Relaxed structures: Pm-3m SrTiO3(100) on Pnma CuSbS2(001)

3 cells of SrTiO3(100) on 2 of CuSbS2(001), with [010] along [010]; the film is strained by +3.2% and −3.4% in the plane and +0.3% along its normal. The learned potential PET-MAD placed the film on the substrate, for up to three pairs of terminations. DFT then relaxed up to 6 Å on each side of the interface, with the rest of the substrate held and the rest of the film rigid, and the same atoms of each slab alone.

The interface (16 Cu, 45 O, 32 S, 16 Sb, 15 Sr and 15 Ti atoms), relaxed in r2SCAN+rVV10:
139
Lattice="3.7688 0 0 0 12.0849 0 0 0 60.48" pbc="T T F"
S 0.941 2.344 6.764
S 0.941 8.387 6.764
Cu 0.945 4.447 7.43
Cu 0.945 10.49 7.43
S 2.829 5.472 7.856
S 2.829 11.514 7.856
Sb 2.827 1.809 8.406
Sb 2.827 7.851 8.406
Sb 0.94 4.441 10.388
Sb 0.94 10.484 10.388
S 0.942 0.787 10.849
S 0.942 6.83 10.849
Cu 2.827 1.506 11.914
Cu 2.827 7.549 11.914
S 2.827 3.78 12.001
S 2.827 9.822 12.001
S 2.827 0.758 14.067
S 2.827 6.801 14.067
Cu 2.827 4.528 14.154
Cu 2.827 10.57 14.154
S 0.942 3.773 15.237
S 0.942 9.816 15.237
Sb 0.942 1.37 15.721
Sb 0.942 7.412 15.721
Sb 2.827 4.672 17.554
Sb 2.827 10.715 17.554
S 2.827 2.269 18.039
S 2.827 8.311 18.039
Cu 0.942 1.515 19.122
Cu 0.942 7.557 19.122
S 0.942 5.284 19.208
S 0.942 11.327 19.208
S 0.942 2.263 21.275
S 0.942 8.305 21.275
Cu 0.942 4.536 21.361
Cu 0.942 10.579 21.361
S 2.827 5.29 22.445
S 2.827 11.333 22.445
Sb 2.827 1.651 22.929
Sb 2.827 7.694 22.929
Sb 0.942 4.391 24.762
Sb 0.942 10.434 24.762
S 0.942 0.752 25.246
S 0.942 6.795 25.246
Cu 2.827 1.506 26.33
Cu 2.827 7.549 26.33
S 2.827 3.78 26.416
S 2.827 9.822 26.416
S 2.827 0.758 28.482
S 2.827 6.801 28.482
Cu 2.827 4.528 28.569
Cu 2.827 10.57 28.569
S 0.943 3.789 29.646
S 0.943 9.811 29.59
Sb 0.943 1.423 30.106
Sb 0.937 7.434 30.166
Sb 2.841 10.715 31.856
Sb 2.834 4.815 32.043
S 2.857 8.397 32.571
Cu 0.956 1.414 32.857
S 2.84 2.536 32.993
S 0.949 5.635 33.532
S 0.949 11.347 33.478
Cu 0.975 7.913 33.967
O 1.011 8.263 35.864
O 1.022 0.34 36.107
Sr 2.895 10.142 36.126
Sr 2.901 2.139 36.198
O 1.021 4.082 36.15
Sr 2.894 6.066 36.229
Ti 1.016 0.091 37.942
O 1.013 6.27 37.949
O 2.897 8.267 37.869
O 1.014 10.247 37.913
Ti 1.015 4.059 37.999
Ti 1.012 8.149 37.987
O 2.901 0.181 38.057
O 1.016 2.192 38.13
O 2.901 4.272 38.086
O 1.014 8.228 39.903
O 1.017 0.107 39.995
Sr 2.9 2.109 40.021
O 1.017 4.238 40.009
Sr 2.9 6.108 40.002
Sr 2.9 10.257 39.979
Ti 1.016 0.142 41.917
O 2.9 0.142 41.917
O 1.016 2.156 41.917
Ti 1.016 4.17 41.917
O 2.9 4.17 41.917
O 1.016 6.184 41.917
Ti 1.016 8.199 41.917
O 2.9 8.199 41.917
O 1.016 10.213 41.917
O 1.016 0.142 43.874
Sr 2.9 2.156 43.874
O 1.016 4.17 43.874
Sr 2.9 6.184 43.874
O 1.016 8.199 43.874
Sr 2.9 10.213 43.874
Ti 1.016 0.142 45.831
O 2.9 0.142 45.831
O 1.016 2.156 45.831
Ti 1.016 4.17 45.831
O 2.9 4.17 45.831
O 1.016 6.184 45.831
Ti 1.016 8.199 45.831
O 2.9 8.199 45.831
O 1.016 10.213 45.831
O 1.016 0.142 47.788
Sr 2.9 2.156 47.788
O 1.016 4.17 47.788
Sr 2.9 6.184 47.788
O 1.016 8.199 47.788
Sr 2.9 10.213 47.788
Ti 1.015 0.053 49.722
O 2.901 0.275 49.741
O 1.017 2.248 49.734
Ti 1.015 4.081 49.722
O 2.901 4.303 49.741
O 1.017 6.276 49.734
Ti 1.015 8.11 49.722
O 2.901 8.331 49.741
O 1.017 10.305 49.734
O 1.016 0.196 51.695
O 1.016 4.224 51.695
O 1.016 8.252 51.695
Sr 2.902 2.071 51.783
Sr 2.902 6.099 51.783
Sr 2.902 10.127 51.783
Ti 1.017 0.026 53.544
O 1.019 2.263 53.529
Ti 1.017 4.054 53.544
O 1.019 6.292 53.529
Ti 1.017 8.083 53.544
O 1.019 10.32 53.529
O 2.904 0.25 53.771
O 2.904 4.278 53.771
O 2.904 8.306 53.771

The strained slab of Pm-3m SrTiO3(100) alone (45 O, 15 Sr and 15 Ti atoms), relaxed in r2SCAN+rVV10:
75
Lattice="3.7688 0 0 0 12.0849 0 0 0 30.72" pbc="T T F"
O 1.024 0.187 6.5
O 1.024 4.214 6.5
O 1.024 8.244 6.5
Sr 2.909 2.095 6.7
Sr 2.909 6.123 6.7
Sr 2.909 10.151 6.7
Ti 1.025 0.077 8.41
O 1.024 2.208 8.448
Ti 1.025 4.105 8.41
O 1.024 6.237 8.447
Ti 1.025 8.133 8.41
O 1.024 10.265 8.447
O 2.909 0.218 8.464
O 2.909 4.246 8.464
O 2.909 8.274 8.464
O 1.024 0.162 10.415
O 1.024 4.191 10.415
O 1.024 8.218 10.415
Sr 2.909 2.131 10.461
Sr 2.909 6.16 10.461
Sr 2.909 10.188 10.461
Ti 1.024 0.144 12.36
O 2.909 0.144 12.36
O 1.024 2.159 12.36
Ti 1.024 4.173 12.36
O 2.909 4.173 12.36
O 1.024 6.187 12.36
Ti 1.024 8.201 12.36
O 2.909 8.201 12.36
O 1.024 10.215 12.36
O 1.024 0.144 14.317
Sr 2.909 2.159 14.317
O 1.024 4.173 14.317
Sr 2.909 6.187 14.317
O 1.024 8.201 14.317
Sr 2.909 10.215 14.317
Ti 1.024 0.144 16.274
O 2.909 0.144 16.274
O 1.024 2.159 16.274
Ti 1.024 4.173 16.274
O 2.909 4.173 16.274
O 1.024 6.187 16.274
Ti 1.024 8.201 16.274
O 2.909 8.201 16.274
O 1.024 10.215 16.274
O 1.024 0.144 18.232
Sr 2.909 2.159 18.232
O 1.024 4.173 18.232
Sr 2.909 6.187 18.232
O 1.024 8.201 18.232
Sr 2.909 10.215 18.232
Ti 1.023 0.055 20.166
O 2.909 0.277 20.184
O 1.026 2.25 20.177
Ti 1.023 4.084 20.166
O 2.909 4.305 20.184
O 1.026 6.279 20.177
Ti 1.023 8.112 20.166
O 2.909 8.334 20.184
O 1.026 10.307 20.177
O 1.025 0.198 22.138
O 1.025 4.226 22.138
O 1.025 8.255 22.138
Sr 2.91 2.073 22.226
Sr 2.91 6.101 22.226
Sr 2.91 10.13 22.226
Ti 1.026 0.028 23.988
O 1.027 2.266 23.972
Ti 1.026 4.057 23.988
O 1.027 6.294 23.972
Ti 1.026 8.085 23.988
O 1.027 10.322 23.972
O 2.912 0.252 24.214
O 2.912 4.28 24.214
O 2.912 8.309 24.214

The interface (16 Cu, 45 O, 32 S, 16 Sb, 15 Sr and 15 Ti atoms), relaxed in r2SCAN+rVV10:
139
Lattice="3.7688 0 0 0 12.0849 0 0 0 60.48" pbc="T T F"
Sb 0.948 4.495 6.766
Sb 0.948 10.537 6.766
S 0.947 0.781 7.146
S 0.947 6.824 7.146
Cu 2.834 1.495 8.213
Cu 2.834 7.538 8.213
S 2.831 3.757 8.343
S 2.831 9.799 8.343
S 2.822 0.765 10.379
S 2.822 6.808 10.379
Cu 2.826 4.528 10.478
Cu 2.826 10.571 10.478
S 0.942 3.773 11.537
S 0.942 9.816 11.537
Sb 0.942 1.37 12.021
Sb 0.942 7.412 12.021
Sb 2.827 4.672 13.854
Sb 2.827 10.715 13.854
S 2.827 2.269 14.338
S 2.827 8.311 14.338
Cu 0.942 1.515 15.422
Cu 0.942 7.557 15.422
S 0.942 5.284 15.508
S 0.942 11.327 15.508
S 0.942 2.263 17.575
S 0.942 8.305 17.575
Cu 0.942 4.536 17.661
Cu 0.942 10.579 17.661
S 2.827 5.29 18.744
S 2.827 11.333 18.744
Sb 2.827 1.651 19.229
Sb 2.827 7.694 19.229
Sb 0.942 4.391 21.061
Sb 0.942 10.434 21.061
S 0.942 0.752 21.546
S 0.942 6.795 21.546
Cu 2.827 1.506 22.629
Cu 2.827 7.549 22.629
S 2.827 3.78 22.716
S 2.827 9.822 22.716
S 2.827 0.758 24.782
S 2.827 6.801 24.782
Cu 2.827 4.528 24.868
Cu 2.827 10.57 24.868
S 0.942 3.773 25.952
S 0.942 9.816 25.952
Sb 0.942 1.37 26.436
Sb 0.942 7.412 26.436
Sb 2.827 4.672 28.269
Sb 2.827 10.715 28.269
S 2.827 2.269 28.753
S 2.827 8.311 28.753
Cu 0.942 1.459 29.793
S 0.942 5.315 29.896
Cu 0.942 7.591 29.856
S 0.941 11.284 29.972
S 0.938 2.219 31.928
Cu 0.938 4.462 31.985
S 0.936 8.451 31.957
Cu 0.935 10.731 32.3
S 2.823 5.178 33.011
Sb 2.821 7.5 33.385
S 2.818 11.446 33.435
Sb 2.821 1.804 33.636
O 0.926 3.503 35.926
O 2.809 1.347 36.03
O 0.925 7.509 36.066
Ti 2.81 11.579 36.12
Ti 2.809 3.803 36.177
O 0.925 11.469 36.173
Ti 2.809 7.726 36.306
O 2.809 9.523 36.321
O 2.809 5.557 36.361
Sr 0.925 1.575 37.847
O 2.809 3.447 38.002
Sr 0.925 5.667 38.108
O 2.809 7.56 38.142
Sr 0.925 9.737 38.09
O 2.81 11.629 38.092
O 0.924 3.472 39.989
Ti 2.809 3.617 40.044
O 2.809 5.477 40.024
Ti 2.809 11.751 40.028
O 2.809 1.508 40.067
O 0.924 7.477 40.073
Ti 2.809 7.701 40.087
O 2.809 9.537 40.057
O 0.924 11.518 40.062
Sr 0.924 1.561 41.997
O 2.809 3.575 41.997
Sr 0.924 5.589 41.997
O 2.809 7.603 41.997
Sr 0.924 9.617 41.997
O 2.809 11.632 41.997
O 2.809 1.561 43.955
O 0.924 3.575 43.955
Ti 2.809 3.575 43.955
O 2.809 5.589 43.955
O 0.924 7.603 43.955
Ti 2.809 7.603 43.955
O 2.809 9.617 43.955
O 0.924 11.632 43.955
Ti 2.809 11.632 43.955
Sr 0.924 1.561 45.912
O 2.809 3.575 45.912
Sr 0.924 5.589 45.912
O 2.809 7.603 45.912
Sr 0.924 9.617 45.912
O 2.809 11.632 45.912
O 2.809 1.561 47.869
O 0.924 3.575 47.869
Ti 2.809 3.575 47.869
O 2.809 5.589 47.869
O 0.924 7.603 47.869
Ti 2.809 7.603 47.869
O 2.809 9.617 47.869
O 0.924 11.632 47.869
Ti 2.809 11.632 47.869
Sr 0.924 1.591 49.759
O 2.808 3.553 49.805
Sr 0.924 5.619 49.759
O 2.808 7.581 49.805
Sr 0.924 9.648 49.759
O 2.808 11.609 49.805
O 2.808 1.505 51.784
O 0.924 3.491 51.755
Ti 2.808 3.646 51.817
O 2.808 5.534 51.784
O 0.924 7.519 51.755
Ti 2.808 7.675 51.817
O 2.808 9.562 51.784
O 0.924 11.548 51.755
Ti 2.808 11.703 51.817
Sr 0.925 1.631 53.527
Sr 0.925 5.66 53.527
Sr 0.925 9.688 53.527
O 2.807 3.522 53.721
O 2.807 7.55 53.721
O 2.807 11.579 53.721

The strained slab of Pm-3m SrTiO3(100) alone (45 O, 15 Sr and 15 Ti atoms), relaxed in r2SCAN+rVV10:
75
Lattice="3.7688 0 0 0 12.0849 0 0 0 30.72" pbc="T T F"
O 0.921 3.464 6.51
O 0.921 7.492 6.509
O 0.921 11.521 6.51
Ti 2.804 3.692 6.727
Ti 2.804 7.721 6.726
Ti 2.804 11.748 6.727
O 2.805 1.45 6.753
O 2.805 5.478 6.753
O 2.805 9.507 6.751
Sr 0.92 1.645 8.489
Sr 0.92 5.674 8.487
Sr 0.92 9.701 8.49
O 2.805 3.523 8.578
O 2.805 7.552 8.577
O 2.805 11.578 8.578
O 2.804 1.478 10.544
O 0.92 3.455 10.537
O 2.804 5.507 10.544
O 0.92 7.484 10.536
O 2.804 9.535 10.545
O 0.92 11.512 10.537
Ti 2.804 3.669 10.55
Ti 2.804 7.696 10.551
Ti 2.803 11.725 10.551
Sr 0.92 1.565 12.49
O 2.804 3.58 12.49
Sr 0.92 5.594 12.49
O 2.804 7.608 12.49
Sr 0.92 9.622 12.49
O 2.804 11.636 12.49
O 2.804 1.565 14.448
O 0.92 3.58 14.448
Ti 2.804 3.58 14.448
O 2.804 5.594 14.448
O 0.92 7.608 14.448
Ti 2.804 7.608 14.448
O 2.804 9.622 14.448
O 0.92 11.636 14.448
Ti 2.804 11.636 14.448
Sr 0.92 1.565 16.405
O 2.804 3.58 16.405
Sr 0.92 5.594 16.405
O 2.804 7.608 16.405
Sr 0.92 9.622 16.405
O 2.804 11.636 16.405
O 2.804 1.565 18.362
O 0.92 3.58 18.362
Ti 2.804 3.58 18.362
O 2.804 5.594 18.362
O 0.92 7.608 18.362
Ti 2.804 7.608 18.362
O 2.804 9.622 18.362
O 0.92 11.636 18.362
Ti 2.804 11.636 18.362
Sr 0.92 1.596 20.252
O 2.804 3.557 20.298
Sr 0.92 5.624 20.252
O 2.804 7.586 20.298
Sr 0.92 9.652 20.252
O 2.804 11.614 20.298
O 0.92 3.496 22.248
O 0.92 7.524 22.248
O 0.92 11.552 22.248
O 2.804 1.51 22.277
Ti 2.803 3.651 22.31
O 2.804 5.538 22.277
Ti 2.803 7.679 22.31
O 2.804 9.567 22.277
Ti 2.803 11.708 22.31
Sr 0.921 1.636 24.02
Sr 0.921 5.664 24.02
Sr 0.921 9.693 24.02
O 2.803 3.527 24.214
O 2.803 7.555 24.214
O 2.803 11.583 24.214

The interface (16 Cu, 45 O, 32 S, 16 Sb, 15 Sr and 15 Ti atoms), relaxed in r2SCAN+rVV10:
139
Lattice="3.7688 0 0 0 12.0849 0 0 0 60.48" pbc="T T F"
Sb 0.948 4.495 6.579
Sb 0.948 10.537 6.579
S 0.947 0.781 6.958
S 0.947 6.824 6.958
Cu 2.834 1.495 8.026
Cu 2.834 7.538 8.026
S 2.831 3.757 8.155
S 2.831 9.799 8.155
S 2.822 0.765 10.191
S 2.822 6.808 10.191
Cu 2.826 4.528 10.29
Cu 2.826 10.571 10.29
S 0.942 3.773 11.349
S 0.942 9.816 11.349
Sb 0.942 1.37 11.833
Sb 0.942 7.412 11.833
Sb 2.827 4.672 13.666
Sb 2.827 10.715 13.666
S 2.827 2.269 14.15
S 2.827 8.311 14.15
Cu 0.942 1.515 15.234
Cu 0.942 7.557 15.234
S 0.942 5.284 15.32
S 0.942 11.327 15.32
S 0.942 2.263 17.387
S 0.942 8.305 17.387
Cu 0.942 4.536 17.473
Cu 0.942 10.579 17.473
S 2.827 5.29 18.557
S 2.827 11.333 18.557
Sb 2.827 1.651 19.041
Sb 2.827 7.694 19.041
Sb 0.942 4.391 20.874
Sb 0.942 10.434 20.874
S 0.942 0.752 21.358
S 0.942 6.795 21.358
Cu 2.827 1.506 22.442
Cu 2.827 7.549 22.442
S 2.827 3.78 22.528
S 2.827 9.822 22.528
S 2.827 0.758 24.594
S 2.827 6.801 24.594
Cu 2.827 4.528 24.681
Cu 2.827 10.57 24.681
S 0.942 3.773 25.764
S 0.942 9.816 25.764
Sb 0.942 1.37 26.248
Sb 0.942 7.412 26.248
Sb 2.827 4.672 28.081
Sb 2.827 10.715 28.081
S 2.827 2.269 28.566
S 2.827 8.311 28.566
Cu 0.941 1.52 29.637
Cu 0.929 7.559 29.691
S 0.936 11.336 29.728
S 0.956 5.286 29.756
S 1.085 2.455 31.679
S 1.122 8.271 31.836
Cu 0.948 10.5 31.844
Cu 1.116 4.73 32.021
S 2.831 11.27 32.875
Sb 2.986 1.533 33.124
S 3.002 5.393 33.157
Sb 3.254 7.798 33.638
O 0.352 7.467 35.608
Sr 2.098 5.571 36.022
Sr 2.12 9.992 35.993
O 0.278 3.527 36.082
O 0.283 11.825 36.051
Sr 2.118 1.731 36.261
O 2.156 7.622 37.688
O 0.258 9.618 37.759
Ti 0.249 3.751 37.911
O 0.252 5.648 37.896
Ti 0.264 7.747 37.851
Ti 0.255 11.821 37.915
O 2.142 3.612 38.03
O 2.146 11.628 37.989
O 0.252 1.604 38.075
O 0.273 7.707 39.781
O 0.266 3.698 39.931
Sr 2.149 5.663 39.892
Sr 2.151 9.771 39.891
O 0.269 11.62 39.912
Sr 2.147 1.7 39.954
O 0.268 1.654 41.829
Ti 0.268 3.668 41.829
O 2.153 3.668 41.829
O 0.268 5.683 41.829
Ti 0.268 7.697 41.829
O 2.153 7.697 41.829
O 0.268 9.711 41.829
Ti 0.268 11.725 41.829
O 2.153 11.725 41.829
Sr 2.153 1.654 43.786
O 0.268 3.668 43.786
Sr 2.153 5.683 43.786
O 0.268 7.697 43.786
Sr 2.153 9.711 43.786
O 0.268 11.725 43.786
O 0.268 1.654 45.743
Ti 0.268 3.668 45.743
O 2.153 3.668 45.743
O 0.268 5.683 45.743
Ti 0.268 7.697 45.743
O 2.153 7.697 45.743
O 0.268 9.711 45.743
Ti 0.268 11.725 45.743
O 2.153 11.725 45.743
Sr 2.153 1.654 47.7
O 0.268 3.668 47.7
Sr 2.153 5.683 47.7
O 0.268 7.697 47.7
Sr 2.153 9.711 47.7
O 0.268 11.725 47.7
O 0.27 1.746 49.646
Ti 0.267 3.579 49.634
O 0.27 5.774 49.646
Ti 0.267 7.608 49.634
O 0.27 9.803 49.646
Ti 0.267 11.636 49.634
O 2.153 3.801 49.653
O 2.153 7.83 49.653
O 2.153 11.858 49.653
O 0.269 3.722 51.607
O 0.269 7.75 51.607
O 0.269 11.779 51.607
Sr 2.154 1.569 51.695
Sr 2.154 5.597 51.695
Sr 2.154 9.625 51.695
O 0.271 1.762 53.441
O 0.271 5.79 53.441
O 0.271 9.818 53.441
Ti 0.269 3.553 53.456
Ti 0.269 7.581 53.456
Ti 0.269 11.609 53.456
O 2.156 3.776 53.683
O 2.156 7.804 53.683
O 2.156 11.833 53.683
